Relaxed structures from a DFT study of the gas-phase abstraction MoO2(acac)2 + H → MoO2(CH3C(O)CHC(CH2)O)(acac) + H2; acac: acetylacetonate

They can include metastable forms and fragments. Learned potentials proposed many of the starting structures.

A free molecule (10 C, 13 H, 1 Mo and 6 O atoms, doublet), relaxed in ωB97X-D3(BJ):
30
pbc="F F F"
Mo -0.212 -0.012 -1.799
C 3.442 -2.031 -1.956
H 4.498 -1.958 -1.691
H 3.118 -2.762 -2.7
C 2.493 -1.185 -1.35
O 1.229 -1.339 -1.709
C 2.912 -0.262 -0.379
H 3.975 -0.23 -0.139
C 2.025 0.568 0.385
C 2.597 1.398 1.508
H 1.822 1.577 2.266
H 2.899 2.374 1.092
H 3.48 0.931 1.964
O 0.801 0.65 0.16
C -2.154 -2.224 1.615
H -2.544 -3.072 1.031
H -2.869 -1.962 2.406
H -1.203 -2.548 2.066
C -1.88 -1.077 0.676
O -1.061 -1.302 -0.253
C -2.541 0.162 0.861
H -3.233 0.268 1.695
C -2.381 1.233 -0.008
C -3.15 2.511 0.186
H -2.435 3.34 0.308
H -3.817 2.467 1.057
H -3.738 2.717 -0.721
O -1.6 1.243 -1.032
O -1.133 -0.692 -3.013
O 0.662 1.216 -2.527

The reactants' complex (10 C, 15 H, 1 Mo and 6 O atoms, doublet), relaxed in ωB97X-D3(BJ):
32
pbc="F F F"
Mo -1.595 0.736 1.038
C -0.33 -1.121 -2.904
H -1.08 -0.666 -3.569
H -0.125 -2.148 -3.232
H 0.585 -0.514 -2.979
C -0.84 -1.052 -1.486
O -1.048 0.096 -1.022
C -1.067 -2.251 -0.759
H -0.857 -3.203 -1.245
C -1.613 -2.274 0.515
C -1.917 -3.574 1.208
H -1.347 -3.615 2.149
H -2.985 -3.598 1.471
H -1.67 -4.444 0.586
O -1.919 -1.232 1.213
C 0.736 3.975 -0.628
H 1.763 4.158 -0.969
H 0.039 4.079 -1.473
H 0.455 4.728 0.124
C 0.571 2.605 -0.03
O -0.624 2.365 0.394
C 1.639 1.725 0.049
H 2.603 2.049 -0.343
C 1.557 0.459 0.689
C 2.796 -0.389 0.833
H 2.585 -1.395 0.441
H 3.024 -0.497 1.905
H 3.666 0.039 0.318
O 0.498 -0.01 1.175
O -3.106 1.203 0.502
O -1.599 1.064 2.675
H 1.204 2.701 3.355
